Relaxed structures: Pm-3m ScRh3(100) on I4/mmm Pt2Si(112)

6 cells of ScRh3(100) on 4 of Pt2Si(112), with [011] along [1-10]; the film is strained by +1.2% and −1.2% in the plane and +0.1% along its normal. The learned potential PET-MAD placed the film on the substrate, for up to three pairs of terminations. DFT then relaxed up to 6 Å on each side of the interface, with the rest of the substrate held and the rest of the film rigid, and the same atoms of each slab alone.

The interface (48 Pt, 54 Rh, 18 Sc and 24 Si atoms), relaxed in r2SCAN+rVV10:
144
Lattice="0 5.569 0 -16.3057 0 0 0 0 35.84" pbc="T T F"
Si -13.892 2.789 7.012
Si -9.815 2.789 7.012
Si -5.739 2.789 7.012
Si -1.663 2.789 7.012
Pt -15.929 1.43 7.125
Pt -11.853 1.43 7.125
Pt -7.777 1.43 7.125
Pt -3.7 1.43 7.125
Pt -15.928 4.143 7.128
Pt -11.852 4.143 7.128
Pt -7.776 4.143 7.128
Pt -3.699 4.143 7.128
Si -15.943 0.004 9.016
Si -11.867 0.004 9.016
Si -7.79 0.004 9.016
Si -3.714 0.004 9.016
Pt -13.901 1.387 9.083
Pt -9.825 1.387 9.083
Pt -5.748 1.387 9.083
Pt -1.672 1.387 9.083
Pt -13.902 4.186 9.086
Pt -9.825 4.186 9.086
Pt -5.749 4.186 9.086
Pt -1.672 4.186 9.086
Pt -15.971 1.393 11.077
Pt -11.895 1.393 11.077
Pt -7.819 1.393 11.077
Pt -3.742 1.393 11.077
Si -13.936 2.785 11.069
Si -9.859 2.785 11.069
Si -5.783 2.785 11.069
Si -1.706 2.785 11.069
Pt -15.972 4.177 11.076
Pt -11.896 4.177 11.076
Pt -7.819 4.177 11.076
Pt -3.743 4.177 11.076
Si -15.98 0 13.046
Si -7.827 0 13.046
Si -3.75 0.002 13.125
Pt -13.915 1.392 13.081
Pt -9.891 1.392 13.079
Pt -5.767 1.391 13.087
Pt -1.734 1.391 13.086
Pt -13.92 4.179 13.087
Pt -9.887 4.178 13.086
Pt -5.763 4.178 13.081
Pt -1.738 4.178 13.079
Si -11.902 5.568 13.126
Pt -15.979 1.412 14.991
Pt -7.842 1.411 14.991
Pt -15.995 4.159 14.991
Pt -7.826 4.157 14.991
Si -13.921 2.789 15.118
Si -9.9 2.787 15.116
Si -5.768 2.781 15.118
Si -1.747 2.782 15.116
Pt -11.911 1.379 15.164
Pt -3.759 1.381 15.171
Pt -11.911 4.188 15.172
Pt -3.758 4.19 15.163
Si -15.993 0.002 16.944
Si -7.841 5.568 16.944
Pt -14.055 1.425 17.087
Pt -9.78 1.424 17.087
Pt -5.932 1.41 17.105
Pt -1.598 1.41 17.104
Pt -5.902 4.145 17.086
Pt -1.628 4.147 17.086
Pt -14.085 4.16 17.105
Pt -9.751 4.16 17.104
Si -3.767 0.012 17.246
Si -11.92 5.559 17.246
Rh -16 2.774 18.934
Rh -7.848 2.789 18.934
Rh -7.849 0.003 19.21
Rh -16.002 5.561 19.21
Rh -13.234 0.009 19.273
Rh -10.613 0.008 19.272
Rh -13.211 2.799 19.26
Rh -10.638 2.799 19.258
Rh -5.058 2.769 19.26
Rh -2.485 2.771 19.258
Rh -5.082 5.56 19.273
Rh -2.46 5.561 19.271
Rh -6.494 1.397 21.073
Rh -1.048 1.395 21.071
Sc -14.665 1.457 21.083
Sc -9.186 1.461 21.083
Sc -6.512 4.111 21.084
Sc -1.034 4.108 21.085
Rh -14.646 4.171 21.074
Rh -9.202 4.173 21.073
Rh -11.925 1.389 21.175
Sc -3.77 1.384 21.237
Sc -11.924 4.187 21.238
Rh -3.772 4.181 21.176
Rh -7.849 0.001 23.021
Rh -16.001 2.783 23.047
Rh -7.848 2.784 23.047
Rh -16.002 5.568 23.021
Rh -13.308 0.004 23.057
Rh -10.542 0.005 23.057
Rh -13.301 2.781 23.066
Rh -10.549 2.782 23.066
Rh -5.149 2.787 23.065
Rh -2.395 2.785 23.066
Rh -5.154 5.564 23.057
Rh -2.39 5.564 23.057
Sc -14.643 1.393 24.986
Rh -11.925 1.391 25.002
Sc -9.208 1.393 24.986
Rh -6.49 1.391 25.002
Sc -3.773 1.393 24.986
Rh -1.054 1.391 25.002
Rh -14.643 4.176 25.002
Sc -11.926 4.178 24.986
Rh -9.207 4.176 25.002
Sc -6.49 4.178 24.986
Rh -3.772 4.176 25.002
Sc -1.055 4.178 24.986
Rh -16 2.782 26.931
Rh -13.282 2.783 26.932
Rh -10.564 2.782 26.931
Rh -7.847 2.783 26.932
Rh -5.129 2.782 26.931
Rh -2.411 2.783 26.932
Rh -15.999 5.568 26.932
Rh -13.282 5.567 26.931
Rh -10.564 5.568 26.932
Rh -7.847 5.567 26.931
Rh -5.129 5.568 26.932
Rh -2.412 5.567 26.931
Sc -14.638 1.392 28.842
Rh -11.919 1.392 28.813
Sc -9.203 1.392 28.842
Rh -6.484 1.392 28.813
Sc -3.767 1.392 28.842
Rh -1.049 1.392 28.813
Rh -14.637 4.176 28.813
Sc -11.92 4.177 28.842
Rh -9.202 4.176 28.813
Sc -6.485 4.177 28.842
Rh -3.766 4.176 28.813
Sc -1.05 4.177 28.842

The strained slab of Pm-3m ScRh3(100) alone (54 Rh and 18 Sc atoms), relaxed in r2SCAN+rVV10:
72
Lattice="0 5.569 0 -16.3057 0 0 0 0 23.04" pbc="T T F"
Rh -16.006 0 6.732
Rh -13.289 0 6.732
Rh -10.571 0 6.732
Rh -7.854 0 6.732
Rh -5.136 0 6.732
Rh -2.418 0 6.732
Rh -16.006 2.784 6.732
Rh -13.289 2.784 6.732
Rh -10.571 2.784 6.732
Rh -7.854 2.784 6.732
Rh -5.136 2.784 6.732
Rh -2.418 2.784 6.732
Sc -14.648 1.392 8.581
Rh -11.93 1.392 8.608
Sc -9.212 1.392 8.581
Rh -6.495 1.392 8.608
Sc -3.777 1.392 8.581
Rh -1.059 1.392 8.608
Rh -14.648 4.177 8.608
Sc -11.93 4.177 8.581
Rh -9.212 4.177 8.608
Sc -6.495 4.177 8.581
Rh -3.777 4.177 8.608
Sc -1.06 4.177 8.581
Rh -16.006 0 10.524
Rh -13.289 0 10.524
Rh -10.571 0 10.524
Rh -7.854 0 10.524
Rh -5.136 0 10.524
Rh -2.418 0 10.524
Rh -16.007 2.785 10.524
Rh -13.289 2.785 10.524
Rh -10.571 2.785 10.524
Rh -7.854 2.785 10.524
Rh -5.136 2.785 10.524
Rh -2.418 2.785 10.524
Sc -14.649 1.394 12.449
Sc -9.213 1.394 12.449
Sc -3.778 1.394 12.449
Sc -11.931 4.178 12.449
Sc -6.496 4.178 12.449
Sc -1.06 4.178 12.449
Rh -11.93 1.392 12.466
Rh -6.495 1.392 12.466
Rh -1.06 1.392 12.466
Rh -14.648 4.176 12.466
Rh -9.213 4.176 12.466
Rh -3.777 4.176 12.466
Rh -16.005 0 14.395
Rh -10.569 0 14.395
Rh -5.134 0 14.395
Rh -16.005 2.783 14.394
Rh -13.287 2.784 14.395
Rh -10.57 2.783 14.394
Rh -7.852 2.784 14.395
Rh -5.135 2.783 14.394
Rh -2.417 2.784 14.395
Rh -13.287 5.568 14.394
Rh -7.852 5.568 14.394
Rh -2.417 5.568 14.394
Sc -14.643 1.393 16.306
Rh -11.925 1.393 16.276
Sc -9.208 1.393 16.306
Rh -6.489 1.393 16.276
Sc -3.773 1.393 16.306
Rh -1.054 1.393 16.276
Rh -14.642 4.177 16.276
Sc -11.926 4.178 16.306
Rh -9.207 4.177 16.276
Sc -6.49 4.178 16.306
Rh -3.772 4.177 16.276
Sc -1.055 4.178 16.306

The interface (48 Pt, 54 Rh, 18 Sc and 24 Si atoms), relaxed in r2SCAN+rVV10:
144
Lattice="0 5.569 0 -16.3057 0 0 0 0 35.84" pbc="T T F"
Si -13.892 2.789 6.956
Si -9.815 2.789 6.956
Si -5.739 2.789 6.956
Si -1.663 2.789 6.956
Pt -15.929 1.43 7.069
Pt -11.853 1.43 7.069
Pt -7.777 1.43 7.069
Pt -3.7 1.43 7.069
Pt -15.928 4.143 7.072
Pt -11.852 4.143 7.072
Pt -7.776 4.143 7.072
Pt -3.699 4.143 7.072
Si -15.943 0.004 8.96
Si -11.867 0.004 8.96
Si -7.79 0.004 8.96
Si -3.714 0.004 8.96
Pt -13.901 1.387 9.027
Pt -9.825 1.387 9.027
Pt -5.748 1.387 9.027
Pt -1.672 1.387 9.027
Pt -13.902 4.186 9.03
Pt -9.825 4.186 9.03
Pt -5.749 4.186 9.03
Pt -1.672 4.186 9.03
Pt -15.971 1.393 11.021
Pt -11.895 1.393 11.021
Pt -7.819 1.393 11.021
Pt -3.742 1.393 11.021
Si -13.936 2.785 11.014
Si -9.859 2.785 11.014
Si -5.783 2.785 11.014
Si -1.706 2.785 11.014
Pt -15.972 4.177 11.02
Pt -11.896 4.177 11.02
Pt -7.819 4.177 11.02
Pt -3.743 4.177 11.02
Si -15.978 0 12.954
Si -7.825 0 13.024
Pt -13.895 1.392 13.017
Pt -9.871 1.397 13.044
Pt -5.779 1.397 13.045
Pt -1.755 1.392 13.017
Pt -13.895 4.178 13.017
Pt -9.871 4.173 13.044
Pt -5.779 4.173 13.045
Pt -1.755 4.178 13.017
Si -11.879 0 13.064
Si -3.77 0 13.064
Pt -15.981 1.438 14.852
Pt -15.981 4.131 14.852
Pt -7.829 1.405 15.003
Pt -7.829 4.165 15.003
Pt -11.906 1.384 15.105
Pt -3.753 1.384 15.105
Si -13.902 2.785 15.082
Si -9.882 2.785 15.116
Si -5.776 2.785 15.117
Si -1.755 2.785 15.079
Pt -11.906 4.186 15.105
Pt -3.753 4.186 15.105
Si -15.986 0 16.687
Si -7.833 0.001 16.978
Pt -14.133 1.4 17.075
Pt -9.834 1.401 17.127
Pt -5.832 1.401 17.128
Pt -1.532 1.401 17.074
Pt -14.133 4.169 17.075
Pt -9.834 4.169 17.127
Pt -5.833 4.168 17.128
Pt -1.532 4.168 17.074
Si -12.034 0 17.155
Si -3.631 0 17.156
Sc -7.833 2.784 19.032
Rh -15.988 2.784 19.102
Rh -13.154 0 19.268
Rh -2.511 0 19.268
Sc -13.194 2.784 19.289
Sc -2.474 2.784 19.287
Rh -7.833 5.568 19.261
Sc -15.986 0 19.384
Rh -10.502 2.785 19.378
Rh -5.164 2.785 19.379
Sc -10.53 0 19.483
Sc -5.136 0.001 19.483
Rh -14.62 1.419 21.164
Rh -9.155 1.418 21.225
Rh -6.512 1.418 21.226
Rh -1.047 1.419 21.164
Rh -14.62 4.15 21.164
Rh -1.047 4.149 21.164
Rh -9.155 4.151 21.225
Rh -6.512 4.151 21.226
Rh -11.911 1.399 21.252
Rh -3.755 1.399 21.253
Rh -11.911 4.17 21.253
Rh -3.755 4.17 21.253
Sc -15.986 0 23.116
Rh -13.289 0 23.155
Sc -10.545 0 23.157
Rh -7.833 0 23.17
Sc -5.122 0 23.158
Rh -2.378 0 23.155
Rh -15.986 2.784 23.151
Sc -13.279 2.784 23.16
Rh -10.54 2.784 23.191
Sc -7.834 2.784 23.186
Rh -5.127 2.784 23.191
Sc -2.388 2.784 23.16
Rh -14.627 1.392 25.101
Rh -11.91 1.392 25.101
Rh -9.192 1.392 25.101
Rh -6.475 1.392 25.101
Rh -3.757 1.392 25.101
Rh -1.04 1.392 25.101
Rh -14.628 4.177 25.101
Rh -11.91 4.177 25.101
Rh -9.193 4.177 25.101
Rh -6.475 4.177 25.101
Rh -3.757 4.177 25.101
Rh -1.039 4.177 25.101
Sc -15.985 0.003 27.023
Rh -13.268 0 27.047
Sc -10.549 0.003 27.023
Rh -7.833 0 27.047
Sc -5.114 0.003 27.023
Rh -2.398 0 27.047
Rh -15.986 2.784 27.047
Sc -13.267 2.788 27.023
Rh -10.551 2.784 27.047
Sc -7.832 2.788 27.023
Rh -5.115 2.784 27.047
Sc -2.397 2.788 27.023
Rh -14.623 1.39 28.875
Rh -11.909 1.389 28.876
Rh -9.188 1.39 28.875
Rh -6.473 1.389 28.876
Rh -3.753 1.39 28.875
Rh -1.038 1.389 28.876
Rh -14.626 4.173 28.876
Rh -11.906 4.175 28.875
Rh -9.191 4.173 28.876
Rh -6.47 4.175 28.875
Rh -3.756 4.173 28.876
Rh -1.035 4.175 28.875

The strained slab of Pm-3m ScRh3(100) alone (54 Rh and 18 Sc atoms), relaxed in r2SCAN+rVV10:
72
Lattice="0 5.569 0 -16.3057 0 0 0 0 23.04" pbc="T T F"
Sc -15.989 0 6.686
Sc -10.554 0 6.686
Sc -5.119 0 6.686
Sc -13.271 2.786 6.686
Sc -7.836 2.785 6.686
Sc -2.401 2.784 6.686
Rh -13.271 0 6.808
Rh -7.836 0 6.808
Rh -2.401 0 6.808
Rh -15.989 2.784 6.808
Rh -10.554 2.784 6.808
Rh -5.119 2.784 6.808
Rh -14.631 1.392 8.648
Rh -11.913 1.392 8.648
Rh -9.195 1.392 8.648
Rh -6.478 1.392 8.648
Rh -3.76 1.392 8.648
Rh -1.042 1.392 8.648
Rh -14.631 4.177 8.648
Rh -11.913 4.177 8.648
Rh -9.195 4.177 8.648
Rh -6.478 4.176 8.648
Rh -3.76 4.177 8.648
Rh -1.042 4.177 8.648
Sc -15.99 0 10.586
Rh -13.272 0 10.616
Sc -10.555 0 10.587
Rh -7.837 0 10.616
Sc -5.12 0 10.586
Rh -2.402 0 10.616
Rh -15.99 2.784 10.616
Sc -13.272 2.785 10.586
Rh -10.555 2.784 10.616
Sc -7.837 2.785 10.587
Rh -5.12 2.784 10.616
Sc -2.402 2.785 10.587
Rh -14.631 1.392 12.53
Rh -11.914 1.392 12.531
Rh -9.196 1.392 12.53
Rh -6.479 1.392 12.531
Rh -3.761 1.392 12.53
Rh -1.044 1.392 12.531
Rh -14.632 4.177 12.531
Rh -11.914 4.177 12.53
Rh -9.197 4.177 12.531
Rh -6.479 4.177 12.53
Rh -3.761 4.177 12.531
Rh -1.043 4.177 12.53
Sc -15.989 0.004 14.453
Rh -13.272 0 14.477
Sc -10.553 0.004 14.453
Rh -7.837 0 14.477
Sc -5.118 0.004 14.453
Rh -2.402 0 14.477
Rh -15.99 2.785 14.477
Sc -13.271 2.788 14.453
Rh -10.555 2.785 14.477
Sc -7.836 2.788 14.453
Rh -5.119 2.785 14.477
Sc -2.401 2.788 14.453
Rh -14.627 1.39 16.305
Rh -11.913 1.389 16.305
Rh -9.192 1.39 16.305
Rh -6.477 1.389 16.305
Rh -3.757 1.39 16.305
Rh -1.042 1.389 16.305
Rh -14.63 4.173 16.305
Rh -11.91 4.175 16.305
Rh -9.195 4.173 16.305
Rh -6.474 4.175 16.305
Rh -3.76 4.173 16.305
Rh -1.039 4.175 16.305
